Relaxed structures: Fm-3m InTe(111) on R-3m Sb(0001)

1 cell of InTe(111) on 1 of Sb(0001), with [1-10] along [1-210]; the film is strained by −1.2% and −1.2% in the plane and +1.5% along its normal. The learned potential PET-MAD placed the film on the substrate, for up to three pairs of terminations. DFT then relaxed up to 6 Å on each side of the interface, with the rest of the substrate held and the rest of the film rigid, and the same atoms of each slab alone.

The interface (4 In, 8 Sb and 4 Te atoms), relaxed in r2SCAN+rVV10:
16
Lattice="4.3296 0 0 -2.1648 3.7496 0 0 0 40.96" pbc="T T F"
Sb 0.001 0.005 6.813
Sb 2.168 1.255 8.315
Sb 0.005 2.503 10.634
Sb 0 0 12.124
Sb 2.165 1.25 14.386
Sb -0.025 2.514 15.918
Sb -2.129 3.728 18.097
Sb 2.166 1.248 19.662
In 0.011 2.491 21.646
Te 4.316 0.005 23.43
In 2.153 1.253 25.308
Te -0.014 2.504 27.175
In 4.316 0.004 28.99
Te 2.149 1.257 30.675
In -0.012 2.49 32.778
Te 2.15 3.741 34.188

The strained slab of Fm-3m InTe(111) alone (4 In and 4 Te atoms), relaxed in r2SCAN+rVV10:
8
Lattice="4.3296 0 0 -2.1648 3.7496 0 0 0 25.92" pbc="T T F"
In 0.039 2.462 6.659
Te 2.166 3.737 8.594
In 2.177 1.23 10.427
Te 0.001 2.489 12.269
In 2.166 3.738 14.084
Te 2.164 1.241 15.769
In 0.003 2.474 17.872
Te 2.165 3.725 19.282

The interface (4 In, 8 Sb and 4 Te atoms), relaxed in r2SCAN+rVV10:
16
Lattice="4.3296 0 0 -2.1648 3.7496 0 0 0 43.2" pbc="T T F"
Sb 0.001 0.005 7.556
Sb 2.168 1.255 9.058
Sb 0.005 2.503 11.377
Sb 0 0 12.867
Sb 2.165 1.25 15.129
Sb -0.013 2.507 16.642
Sb 4.313 0.014 18.915
Sb 2.141 1.269 20.436
Te -0.024 2.526 23.032
In 4.312 0.024 24.527
Te 2.148 1.28 26.484
In -0.006 2.527 28.239
Te -0.006 0.027 30.054
In 2.16 1.274 31.904
Te -0.005 2.526 33.718
In 0.001 0.028 35.695

The strained slab of Fm-3m InTe(111) alone (4 In and 4 Te atoms), relaxed in r2SCAN+rVV10:
8
Lattice="4.3296 0 0 -2.1648 3.7496 0 0 0 25.92" pbc="T T F"
Te 0.009 2.526 6.636
In 0.015 0.022 8.06
Te 2.151 1.286 10.134
In -0.006 2.53 11.83
Te -0.006 0.031 13.645
In 2.16 1.278 15.495
Te -0.006 2.529 17.309
In 0 0.032 19.286
